Relaxed structures from a DFT study of the etch step (*Si)SiF3 + HCl(g) → *SiH + SiClF3(g) (HCl breaking the last Si-Si back bond; once the site has reacted with 2 F2) on Si(100)-(2×1), with one F on each dimer atom

They can include metastable forms, forms that only their symmetry keeps from distorting, and reference structures, such as a clean host or a free molecule. Many lattices were held, and may come from another functional. Learned potentials proposed many of the starting structures, and made any amorphous part.

A slab (1 Cl, 12 F, 17 H and 56 Si atoms), relaxed in r2SCAN+rVV10 with the first 32 atoms held:
86
Lattice="10.8715 0 0 0 10.8715 0 0 0 27.5" pbc="T T F"
H 0.81 0.81 6
H 6.24 0.8 6
H 1.91 1.91 6
H 7.35 1.91 6
H 3.52 3.52 6
H 8.96 3.52 6
H 4.63 4.63 6
H 10.07 4.63 6
H 0.8 6.24 6
H 6.24 6.24 6
H 1.91 7.35 6
H 7.35 7.35 6
H 3.52 8.96 6
H 8.96 8.96 6
H 4.63 10.07 6
H 10.07 10.07 6
Si 0 0 6.93
Si 5.44 0 6.93
Si 2.72 2.72 6.93
Si 8.15 2.72 6.93
Si 0 5.44 6.93
Si 5.44 5.44 6.93
Si 2.72 8.15 6.93
Si 8.15 8.15 6.93
Si 4.08 1.36 8.29
Si 9.51 1.36 8.29
Si 1.36 4.08 8.29
Si 6.79 4.08 8.29
Si 4.08 6.79 8.29
Si 9.51 6.79 8.29
Si 1.36 9.51 8.29
Si 6.79 9.51 8.29
Si 8.13 0.024 9.644
Si 10.852 2.739 9.634
Si 2.703 5.458 9.649
Si 0.027 8.13 9.649
Si 5.422 8.151 9.648
Si 2.74 10.846 9.614
Si 5.455 2.708 9.651
Si 8.15 5.425 9.671
Si 1.334 1.313 10.89
Si 4.061 4.071 10.947
Si 9.5 9.5 10.919
Si 6.731 6.758 11.006
Si 4.092 9.529 11.022
Si 6.801 1.377 11.073
Si 9.537 4.092 11.063
Si 1.395 6.814 11.083
Si 2.712 2.643 12.191
Si 8.142 8.147 12.246
Si 10.854 10.863 12.25
Si 5.343 5.394 12.39
Si 2.755 8.225 12.444
Si 5.438 10.86 12.431
Si 8.165 2.757 12.451
Si 0.038 5.447 12.466
Si 1.386 3.884 13.641
Si 9.564 1.323 13.704
Si 3.996 1.368 13.69
Si 9.481 6.875 13.694
Si 6.906 9.515 13.708
Si 1.3 9.587 13.725
Si 6.773 4.148 13.781
Si 4.189 6.914 13.797
F 2.618 4.484 14.552
Si 0.472 2.182 14.946
Si 7.732 5.968 14.949
Si 10.358 8.684 14.913
Si 8.687 10.405 14.918
Si 2.203 0.498 14.953
Si 5.432 2.667 15.012
Si 6.068 7.74 14.954
F 1.267 6.406 15.37
F 6.427 1.622 15.703
Si 2.811 6.688 15.665
F 4.624 3.376 16.179
F 2.795 8.18 16.21
F 0.082 2.623 16.435
F 8.282 5.581 16.401
F 2.619 0.158 16.459
F 5.668 8.129 16.456
F 10.653 8.375 16.456
F 8.368 10.716 16.454
F 3.229 5.765 16.869
H 4.781 5.072 18.375
Cl 6.049 5.243 18.364

A slab (1 Cl, 12 F, 17 H and 56 Si atoms), relaxed in r2SCAN+rVV10 with the first 32 atoms held:
86
Lattice="10.8715 0 0 0 10.8715 0 0 0 27.5" pbc="T T F"
H 0.81 0.81 6
H 6.24 0.8 6
H 1.91 1.91 6
H 7.35 1.91 6
H 3.52 3.52 6
H 8.96 3.52 6
H 4.63 4.63 6
H 10.07 4.63 6
H 0.8 6.24 6
H 6.24 6.24 6
H 1.91 7.35 6
H 7.35 7.35 6
H 3.52 8.96 6
H 8.96 8.96 6
H 4.63 10.07 6
H 10.07 10.07 6
Si 0 0 6.93
Si 5.44 0 6.93
Si 2.72 2.72 6.93
Si 8.15 2.72 6.93
Si 0 5.44 6.93
Si 5.44 5.44 6.93
Si 2.72 8.15 6.93
Si 8.15 8.15 6.93
Si 4.08 1.36 8.29
Si 9.51 1.36 8.29
Si 1.36 4.08 8.29
Si 6.79 4.08 8.29
Si 4.08 6.79 8.29
Si 9.51 6.79 8.29
Si 1.36 9.51 8.29
Si 6.79 9.51 8.29
Si 8.131 0.017 9.646
Si 5.448 2.701 9.647
Si 10.865 2.732 9.644
Si 8.171 5.415 9.635
Si 2.698 5.453 9.648
Si 0.022 8.125 9.644
Si 5.418 8.164 9.643
Si 2.727 0.002 9.654
Si 4.079 4.086 10.941
Si 6.806 6.791 10.931
Si 9.521 9.511 10.923
Si 1.377 1.4 10.983
Si 9.508 4.065 11.039
Si 4.064 9.505 11.044
Si 6.782 1.358 11.067
Si 1.357 6.783 11.077
Si 2.736 2.791 12.343
Si 5.448 5.432 12.255
Si 8.158 8.157 12.255
Si 0.007 10.867 12.255
Si 8.16 2.719 12.436
Si 10.835 5.423 12.446
Si 2.723 8.152 12.45
Si 5.409 10.858 12.437
Si 9.512 1.249 13.701
Si 3.991 1.372 13.734
Si 6.77 4.144 13.709
Si 4.201 6.794 13.683
Si 9.445 6.841 13.73
Si 1.296 9.544 13.72
Si 6.839 9.463 13.704
Si 1.236 3.944 13.773
H 3.509 5.843 14.572
Si 7.646 5.95 14.949
Si 5.96 7.685 14.924
Si 10.344 8.66 14.906
Si 8.624 10.342 14.916
Si 2.181 0.456 14.953
Si 0.403 2.1 14.951
Si 5.405 2.739 15
F 1.865 4.788 15.003
F 6.377 1.794 15.846
F 4.554 3.59 16.044
F 2.496 7.69 16.189
F 5.561 8.112 16.419
F 10.68 8.338 16.446
F 8.306 10.681 16.448
F 2.59 0.065 16.453
F 0.025 2.52 16.451
F 8.017 5.547 16.455
F 1.002 6.043 17.443
Si 2.225 7.007 17.589
Cl 3.835 5.976 18.159
F 1.89 8.132 18.618

A slab (1 Cl, 12 F, 17 H and 56 Si atoms), relaxed in r2SCAN+rVV10 with the first 32 atoms held:
86
Lattice="10.8715 0 0 0 10.8715 0 0 0 27.5" pbc="T T F"
H 0.81 0.81 6
H 6.24 0.8 6
H 1.91 1.91 6
H 7.35 1.91 6
H 3.52 3.52 6
H 8.96 3.52 6
H 4.63 4.63 6
H 10.07 4.63 6
H 0.8 6.24 6
H 6.24 6.24 6
H 1.91 7.35 6
H 7.35 7.35 6
H 3.52 8.96 6
H 8.96 8.96 6
H 4.63 10.07 6
H 10.07 10.07 6
Si 0 0 6.93
Si 5.44 0 6.93
Si 2.72 2.72 6.93
Si 8.15 2.72 6.93
Si 0 5.44 6.93
Si 5.44 5.44 6.93
Si 2.72 8.15 6.93
Si 8.15 8.15 6.93
Si 4.08 1.36 8.29
Si 9.51 1.36 8.29
Si 1.36 4.08 8.29
Si 6.79 4.08 8.29
Si 4.08 6.79 8.29
Si 9.51 6.79 8.29
Si 1.36 9.51 8.29
Si 6.79 9.51 8.29
Si 8.131 0.022 9.644
Si 5.456 2.707 9.65
Si 10.853 2.739 9.634
Si 2.702 5.458 9.649
Si 0.026 8.13 9.648
Si 5.423 8.152 9.649
Si 2.741 10.846 9.615
Si 8.15 5.425 9.671
Si 1.336 1.313 10.891
Si 4.061 4.069 10.944
Si 9.498 9.497 10.922
Si 6.732 6.758 11.006
Si 4.094 9.531 11.024
Si 6.802 1.377 11.072
Si 9.54 4.093 11.062
Si 1.394 6.815 11.082
Si 2.714 2.644 12.192
Si 8.142 8.144 12.253
Si 10.854 10.862 12.25
Si 8.169 2.755 12.445
Si 5.34 5.394 12.384
Si 2.751 8.227 12.441
Si 5.439 10.864 12.435
Si 0.038 5.449 12.468
Si 1.386 3.884 13.64
Si 9.563 1.321 13.703
Si 3.997 1.373 13.697
Si 9.483 6.874 13.706
Si 6.907 9.517 13.712
Si 1.3 9.589 13.726
Si 6.775 4.148 13.766
Si 4.182 6.913 13.789
F 2.614 4.479 14.558
Si 0.469 2.182 14.944
Si 7.721 5.964 14.945
Si 6.062 7.739 14.946
Si 10.361 8.687 14.919
Si 8.688 10.407 14.923
Si 2.202 0.5 14.955
Si 5.44 2.676 15.011
F 1.271 6.396 15.391
F 6.432 1.629 15.702
Si 2.816 6.689 15.666
F 4.651 3.405 16.181
F 2.798 8.182 16.206
F 0.077 2.625 16.431
F 8.221 5.565 16.409
F 2.613 0.159 16.461
F 5.662 8.103 16.455
F 10.663 8.381 16.461
F 8.369 10.723 16.457
F 3.26 5.772 16.865
H 4.752 5.083 18.33
Cl 6.001 5.232 18.563

A slab (1 Cl, 12 F, 17 H and 56 Si atoms), relaxed in r2SCAN+rVV10 with the first 32 atoms held:
86
Lattice="10.8715 0 0 0 10.8715 0 0 0 27.5" pbc="T T F"
H 0.81 0.81 6
H 6.24 0.8 6
H 1.91 1.91 6
H 7.35 1.91 6
H 3.52 3.52 6
H 8.96 3.52 6
H 4.63 4.63 6
H 10.07 4.63 6
H 0.8 6.24 6
H 6.24 6.24 6
H 1.91 7.35 6
H 7.35 7.35 6
H 3.52 8.96 6
H 8.96 8.96 6
H 4.63 10.07 6
H 10.07 10.07 6
Si 0 0 6.93
Si 5.44 0 6.93
Si 2.72 2.72 6.93
Si 8.15 2.72 6.93
Si 0 5.44 6.93
Si 5.44 5.44 6.93
Si 2.72 8.15 6.93
Si 8.15 8.15 6.93
Si 4.08 1.36 8.29
Si 9.51 1.36 8.29
Si 1.36 4.08 8.29
Si 6.79 4.08 8.29
Si 4.08 6.79 8.29
Si 9.51 6.79 8.29
Si 1.36 9.51 8.29
Si 6.79 9.51 8.29
Si 8.132 0.018 9.647
Si 5.454 2.708 9.648
Si 10.854 2.74 9.634
Si 2.697 5.459 9.648
Si 0.024 8.129 9.649
Si 5.425 8.153 9.65
Si 2.742 10.847 9.613
Si 8.153 5.426 9.671
Si 1.335 1.313 10.889
Si 4.053 4.066 10.938
Si 9.496 9.49 10.931
Si 6.736 6.759 11.006
Si 4.095 9.534 11.021
Si 6.803 1.378 11.067
Si 9.546 4.097 11.064
Si 1.387 6.813 11.085
Si 2.709 2.643 12.195
Si 10.854 10.862 12.249
Si 8.147 8.132 12.273
Si 8.173 2.757 12.438
Si 5.335 5.394 12.367
Si 2.748 8.227 12.431
Si 5.44 10.869 12.431
Si 0.036 5.449 12.486
Si 9.565 1.323 13.701
Si 3.998 1.375 13.696
Si 1.392 3.886 13.654
Si 6.77 4.149 13.743
Si 9.482 6.86 13.749
Si 6.91 9.53 13.71
Si 1.3 9.585 13.72
Si 4.181 6.915 13.767
F 2.629 4.468 14.567
Si 2.208 0.491 14.948
Si 0.478 2.172 14.942
Si 7.676 5.966 14.946
Si 6.049 7.751 14.918
Si 10.368 8.689 14.93
Si 8.694 10.409 14.925
Si 5.453 2.676 15
F 1.301 6.425 15.34
F 6.457 1.62 15.666
Si 2.841 6.699 15.661
F 4.712 3.41 16.194
F 2.816 8.198 16.189
F 0.09 2.585 16.449
F 5.658 8.084 16.439
F 2.618 0.157 16.456
F 7.995 5.564 16.461
F 10.686 8.409 16.474
F 8.382 10.733 16.46
F 3.308 5.787 16.844
H 0.124 4.215 18.05
Cl 0.004 5.486 18.148

A slab (1 Cl, 12 F, 17 H and 56 Si atoms), relaxed in r2SCAN+rVV10 with the first 32 atoms held:
86
Lattice="10.8715 0 0 0 10.8715 0 0 0 27.5" pbc="T T F"
H 0.81 0.81 6
H 6.24 0.8 6
H 1.91 1.91 6
H 7.35 1.91 6
H 3.52 3.52 6
H 8.96 3.52 6
H 4.63 4.63 6
H 10.07 4.63 6
H 0.8 6.24 6
H 6.24 6.24 6
H 1.91 7.35 6
H 7.35 7.35 6
H 3.52 8.96 6
H 8.96 8.96 6
H 4.63 10.07 6
H 10.07 10.07 6
Si 0 0 6.93
Si 5.44 0 6.93
Si 2.72 2.72 6.93
Si 8.15 2.72 6.93
Si 0 5.44 6.93
Si 5.44 5.44 6.93
Si 2.72 8.15 6.93
Si 8.15 8.15 6.93
Si 4.08 1.36 8.29
Si 9.51 1.36 8.29
Si 1.36 4.08 8.29
Si 6.79 4.08 8.29
Si 4.08 6.79 8.29
Si 9.51 6.79 8.29
Si 1.36 9.51 8.29
Si 6.79 9.51 8.29
Si 8.131 0.024 9.646
Si 0 2.723 9.638
Si 8.133 5.428 9.62
Si 0.032 8.125 9.637
Si 5.448 2.709 9.654
Si 2.703 5.453 9.652
Si 5.419 8.157 9.652
Si 2.739 10.864 9.663
Si 9.534 9.514 10.906
Si 1.401 1.407 10.987
Si 9.444 4.04 10.968
Si 4.08 4.091 10.963
Si 6.778 6.775 10.969
Si 6.785 1.37 11.072
Si 1.355 6.776 11.076
Si 4.074 9.485 11.066
Si 8.171 8.162 12.228
Si 0.036 10.862 12.234
Si 5.439 5.397 12.339
Si 10.737 5.406 12.322
Si 5.416 0.002 12.432
Si 2.736 2.815 12.379
Si 8.171 2.723 12.454
Si 2.735 8.119 12.486
Si 9.613 1.291 13.688
Si 1.174 4.055 13.693
Si 9.464 6.845 13.686
Si 6.942 9.547 13.657
Si 1.342 9.569 13.71
Si 4.034 1.408 13.764
Si 6.809 4.152 13.79
Si 4.242 6.81 13.775
F 1.674 5.39 14.522
Si 2.223 0.495 14.95
Si 6.056 7.805 14.876
Si 10.42 8.628 14.871
Si 8.75 10.354 14.906
Si 0.49 2.182 14.965
Si 5.67 2.51 15.048
Si 7.676 6.02 14.96
F 6.805 1.378 15.205
F 3.311 4.127 15.709
Si 3.702 5.678 15.75
F 5.616 8.289 16.343
F 10.807 8.235 16.387
F 2.59 0.091 16.455
F 0.033 2.385 16.485
F 5.085 5.604 16.539
F 8.019 5.686 16.482
F 8.451 10.619 16.455
F 5.333 2.831 16.557
F 2.731 6.503 16.67
Cl 0.072 5.107 17.431
H 0.237 6.378 17.452

A slab (1 Cl, 12 F, 17 H and 56 Si atoms), relaxed in r2SCAN+rVV10 with the first 32 atoms held:
86
Lattice="10.8715 0 0 0 10.8715 0 0 0 27.5" pbc="T T F"
H 0.81 0.81 6
H 6.24 0.8 6
H 1.91 1.91 6
H 7.35 1.91 6
H 3.52 3.52 6
H 8.96 3.52 6
H 4.63 4.63 6
H 10.07 4.63 6
H 0.8 6.24 6
H 6.24 6.24 6
H 1.91 7.35 6
H 7.35 7.35 6
H 3.52 8.96 6
H 8.96 8.96 6
H 4.63 10.07 6
H 10.07 10.07 6
Si 0 0 6.93
Si 5.44 0 6.93
Si 2.72 2.72 6.93
Si 8.15 2.72 6.93
Si 0 5.44 6.93
Si 5.44 5.44 6.93
Si 2.72 8.15 6.93
Si 8.15 8.15 6.93
Si 4.08 1.36 8.29
Si 9.51 1.36 8.29
Si 1.36 4.08 8.29
Si 6.79 4.08 8.29
Si 4.08 6.79 8.29
Si 9.51 6.79 8.29
Si 1.36 9.51 8.29
Si 6.79 9.51 8.29
Si 8.13 0.023 9.644
Si 10.853 2.739 9.634
Si 2.702 5.458 9.649
Si 0.026 8.13 9.649
Si 5.422 8.151 9.649
Si 2.741 10.846 9.614
Si 5.455 2.708 9.65
Si 8.15 5.426 9.67
Si 1.335 1.313 10.89
Si 4.061 4.07 10.945
Si 9.499 9.499 10.921
Si 6.731 6.758 11.005
Si 4.093 9.53 11.023
Si 6.802 1.378 11.072
Si 9.539 4.094 11.062
Si 1.394 6.814 11.083
Si 2.713 2.644 12.191
Si 8.143 8.145 12.25
Si 10.853 10.862 12.25
Si 8.168 2.757 12.447
Si 5.34 5.395 12.386
Si 2.752 8.226 12.442
Si 5.438 10.863 12.433
Si 0.037 5.448 12.468
Si 1.385 3.883 13.64
Si 9.563 1.322 13.703
Si 3.996 1.371 13.693
Si 9.481 6.874 13.703
Si 6.906 9.516 13.708
Si 1.299 9.588 13.725
Si 6.772 4.148 13.77
Si 4.182 6.912 13.792
F 2.616 4.479 14.554
Si 0.471 2.181 14.944
Si 7.721 5.966 14.946
Si 6.061 7.742 14.948
Si 10.358 8.686 14.917
Si 8.687 10.406 14.92
Si 2.203 0.498 14.953
Si 5.437 2.672 15.011
F 1.266 6.396 15.382
F 6.43 1.626 15.702
Si 2.811 6.685 15.665
F 4.643 3.394 16.18
F 2.791 8.177 16.208
F 0.08 2.624 16.432
F 8.239 5.566 16.405
F 2.618 0.158 16.459
F 5.659 8.127 16.451
F 10.658 8.379 16.459
F 8.367 10.721 16.454
F 3.246 5.767 16.866
H 4.759 5.109 18.431
Cl 6.026 5.278 18.485
